Relaxed surfaces of SnSe (Cmcm)

Miller indices refer to the conventional cell with roughly a = 4.3 Å, b = 11.7 Å, c = 4.3 Å. A slab's termination, or an adsorbate's site, needn't be the most stable one. Unless it was free, the lattice is the bulk crystal's, which may come from another functional.

A (010) slab (4 Se and 4 Sn atoms), relaxed in r2SCAN with the first 4 atoms held:
8
Lattice="4.2582 0 0 0 4.2583 0 0 0 23.0524" pbc="T T F"
Se 3.194 0 9.835
Sn 1.065 2.129 10.053
Sn 3.194 2.129 12.999
Se 1.065 0 13.218
Sn 3.194 0 7.145
Se 1.065 2.129 7.352
Se 3.194 2.129 15.701
Sn 1.065 0 15.907

A (010) slab (4 Se and 4 Sn atoms), relaxed in r2SCAN with the first 4 atoms held:
8
Lattice="4.2582 0 0 0 4.2583 0 0 0 23.0524" pbc="T T F"
Sn 3.194 0 5.895
Se 1.065 2.129 6.102
Se 3.194 0 8.585
Sn 1.065 2.129 8.803
Sn 3.194 2.129 11.902
Se 1.065 0 12.126
Se 3.194 2.129 14.591
Sn 1.065 0 14.807

A (010) slab with CO added as an adsorbate (1 C, 1 O, 8 Se and 8 Sn atoms), relaxed in r2SCAN with the first 8 atoms held:
18
Lattice="4.2582 4.2583 0 -4.2582 4.2583 0 0 0 23.0524" pbc="T T F"
Sn -1.065 4.258 5.895
Sn 3.194 4.258 5.895
Se 1.065 2.129 6.102
Se 1.065 6.387 6.102
Se -1.065 4.258 8.585
Se 3.194 4.258 8.585
Sn 1.065 2.129 8.803
Sn 1.065 6.387 8.803
Sn -1.067 1.83 11.995
Sn -1.075 6.089 12.009
Se -3.206 4.143 12.063
Se 1.051 4.138 12.078
Se -1.078 1.997 14.739
Sn -3.221 3.977 14.794
Sn 1.07 3.995 14.809
Se -1.073 6.275 14.755
C 0.202 0.946 17.889
O 0.722 1.893 18.214

A (010) slab (8 Se and 8 Sn atoms), relaxed in r2SCAN with the first 8 atoms held:
16
Lattice="4.2582 4.2583 0 -4.2582 4.2583 0 0 0 23.0524" pbc="T T F"
Sn -1.065 4.258 5.895
Sn 3.194 4.258 5.895
Se 1.065 2.129 6.102
Se 1.065 6.387 6.102
Se -1.065 4.258 8.585
Se 3.194 4.258 8.585
Sn 1.065 2.129 8.803
Sn 1.065 6.387 8.803
Sn -1.067 1.83 11.995
Sn -1.075 6.089 12.009
Se -3.206 4.143 12.063
Se 1.051 4.138 12.078
Se -1.078 1.997 14.739
Sn -3.221 3.977 14.794
Sn 1.07 3.995 14.809
Se -1.073 6.275 14.755

A (010) slab (8 Se and 8 Sn atoms), relaxed in HSE06+D4 with the first 8 atoms held:
16
Lattice="4.2582 4.2583 0 -4.2582 4.2583 0 0 0 23.0524" pbc="T T F"
Sn -1.065 4.258 5.895
Sn 3.194 4.258 5.895
Se 1.065 2.129 6.102
Se 1.065 6.387 6.102
Se -1.065 4.258 8.585
Se 3.194 4.258 8.585
Sn 1.065 2.129 8.803
Sn 1.065 6.387 8.803
Sn -1.065 2.129 11.756
Se -3.194 4.258 11.824
Se 1.065 4.258 11.824
Sn -1.065 6.387 11.756
Se -1.065 2.129 14.476
Sn -3.194 4.258 14.54
Sn 1.065 4.258 14.54
Se -1.065 6.387 14.476

A (010) slab with CO added as an adsorbate (1 C, 1 O, 8 Se and 8 Sn atoms), relaxed in HSE06+D4 with the first 8 atoms held:
18
Lattice="4.2582 4.2583 0 -4.2582 4.2583 0 0 0 23.0524" pbc="T T F"
Sn -1.065 4.258 5.895
Sn 3.194 4.258 5.895
Se 1.065 2.129 6.102
Se 1.065 6.387 6.102
Se -1.065 4.258 8.585
Se 3.194 4.258 8.585
Sn 1.065 2.129 8.803
Sn 1.065 6.387 8.803
Sn -1.065 1.56 11.937
Sn -1.069 5.82 11.95
Se -3.2 4.009 12.029
Se 1.058 4.008 12.043
Se -1.07 1.866 14.679
Se -1.071 6.13 14.698
Sn -3.207 3.727 14.761
Sn 1.07 3.743 14.777
C 0.277 0.853 17.779
O 0.792 1.814 18.052

A (010) slab (4 Se and 4 Sn atoms), relaxed in RPBE with the first 4 atoms held:
8
Lattice="4.2582 0 0 0 4.2583 0 0 0 23.0931" pbc="T T F"
Se 3.194 0 9.883
Sn 1.065 2.129 10.094
Sn 3.194 2.129 12.999
Se 1.065 0 13.21
Sn 3.194 0 7.133
Se 1.065 2.129 7.316
Se 3.194 2.129 15.777
Sn 1.065 0 15.96

A (010) slab (4 Se and 4 Sn atoms), relaxed in RPBE with the first 4 atoms held:
8
Lattice="4.2582 0 0 0 4.2583 0 0 0 23.0931" pbc="T T F"
Sn 3.194 0 5.883
Se 1.065 2.129 6.066
Se 3.194 0 8.633
Sn 1.065 2.129 8.844
Sn 3.194 2.129 14.249
Se 1.065 0 14.273
Sn 1.065 0 17.026
Se 3.194 2.129 17.001

A (010) slab with O added as an adsorbate (1 O, 8 Se and 8 Sn atoms), relaxed in RPBE with the first 8 atoms held:
17
Lattice="4.2582 4.2583 0 -4.2582 4.2583 0 0 0 23.0931" pbc="T T F"
Sn -1.065 4.258 5.883
Sn 3.194 4.258 5.883
Se 1.065 2.129 6.066
Se 1.065 6.387 6.066
Se -1.065 4.258 8.633
Se 3.194 4.258 8.633
Sn 1.065 2.129 8.844
Sn 1.065 6.387 8.844
Se 1.715 4.408 14.087
Se -2.903 4.514 14.398
Sn -0.78 2.482 14.55
Sn -0.767 6.504 14.498
O 0.624 4.188 15.58
Sn -3.116 4.421 17.191
Se -1.204 2.119 17.29
Se -1.058 6.666 17.257
Sn 1.162 4.335 17.701

A (010) slab with O added as an adsorbate (1 O, 8 Se and 8 Sn atoms), relaxed in RPBE with the first 8 atoms held:
17
Lattice="4.2582 4.2583 0 -4.2582 4.2583 0 0 0 23.0931" pbc="T T F"
Sn -1.065 4.258 5.883
Sn 3.194 4.258 5.883
Se 1.065 2.129 6.066
Se 1.065 6.387 6.066
Se -1.065 4.258 8.633
Se 3.194 4.258 8.633
Sn 1.065 2.129 8.844
Sn 1.065 6.387 8.844
Sn 1.008 6.394 13.765
Se -1.39 4.051 14.552
Se 2.645 4.328 14.619
Sn 0.753 2.001 14.667
Se 0.199 6.559 16.411
Sn -1.244 4.115 17.412
O 1.723 6.526 17.445
Se 0.868 1.823 17.452
Sn 2.792 4.506 17.479

A (010) slab (8 Se and 8 Sn atoms), relaxed in RPBE with the first 8 atoms held:
16
Lattice="4.2582 4.2583 0 -4.2582 4.2583 0 0 0 23.0931" pbc="T T F"
Sn -1.065 4.258 5.883
Sn 3.194 4.258 5.883
Se 1.065 2.129 6.066
Se 1.065 6.387 6.066
Se -1.065 4.258 8.633
Se 3.194 4.258 8.633
Sn 1.065 2.129 8.844
Sn 1.065 6.387 8.844
Se -2.903 4.434 14.234
Se 1.355 4.434 14.234
Sn -0.772 2.302 14.331
Sn -0.773 6.564 14.332
Sn -2.9 4.433 17.04
Sn 1.358 4.436 17.04
Se -0.773 2.305 17.137
Se -0.774 6.562 17.138

A (010) slab with CO added as an adsorbate (1 C, 1 O, 8 Se and 8 Sn atoms), relaxed in RPBE with the first 8 atoms held:
18
Lattice="4.2582 4.2583 0 -4.2582 4.2583 0 0 0 23.0931" pbc="T T F"
Sn -1.065 4.258 5.883
Sn 3.194 4.258 5.883
Se 1.065 2.129 6.066
Se 1.065 6.387 6.066
Se -1.065 4.258 8.633
Se 3.194 4.258 8.633
Sn 1.065 2.129 8.844
Sn 1.065 6.387 8.844
Se -3.202 4.126 13.998
Se 1.056 4.127 13.997
Sn -1.068 1.995 14.095
Sn -1.073 6.253 14.094
Sn -3.2 4.12 16.805
Sn 1.058 4.129 16.801
Se -1.075 1.997 16.903
Se -1.072 6.255 16.902
C 1.167 1.649 20.977
O 1.169 2.778 21.137

A (010) slab with N added as an adsorbate (1 N, 8 Se and 8 Sn atoms), relaxed in RPBE with the first 8 atoms held:
17
Lattice="4.2582 4.2583 0 -4.2582 4.2583 0 0 0 23.0931" pbc="T T F"
Sn -1.065 4.258 5.883
Sn 3.194 4.258 5.883
Se 1.065 2.129 6.066
Se 1.065 6.387 6.066
Se -1.065 4.258 8.633
Se 3.194 4.258 8.633
Sn 1.065 2.129 8.844
Sn 1.065 6.387 8.844
Sn -0.848 2.074 14.003
Se -2.739 4.012 14.718
Se 1.688 4.323 14.825
Sn -0.671 6.211 14.902
Se -0.14 2.232 16.719
Sn -2.867 3.986 17.536
N -1.619 2.212 17.747
Sn 1.552 4.562 17.668
Se -0.806 6.029 17.706

A (010) slab with C added as an adsorbate (1 C, 8 Se and 8 Sn atoms), relaxed in RPBE with the first 8 atoms held:
17
Lattice="4.2582 4.2583 0 -4.2582 4.2583 0 0 0 23.0931" pbc="T T F"
Sn -1.065 4.258 5.883
Sn 3.194 4.258 5.883
Se 1.065 2.129 6.066
Se 1.065 6.387 6.066
Se -1.065 4.258 8.633
Se 3.194 4.258 8.633
Sn 1.065 2.129 8.844
Sn 1.065 6.387 8.844
Sn 0.298 2.23 13.875
Se 2.183 4.172 14.542
Se -2.074 4.548 14.537
Sn 0.247 6.488 14.67
Se -0.399 2.229 16.658
Sn 2.376 3.947 17.355
Sn -1.88 4.771 17.35
Se 0.329 6.49 17.532
C 1.077 2.229 17.775
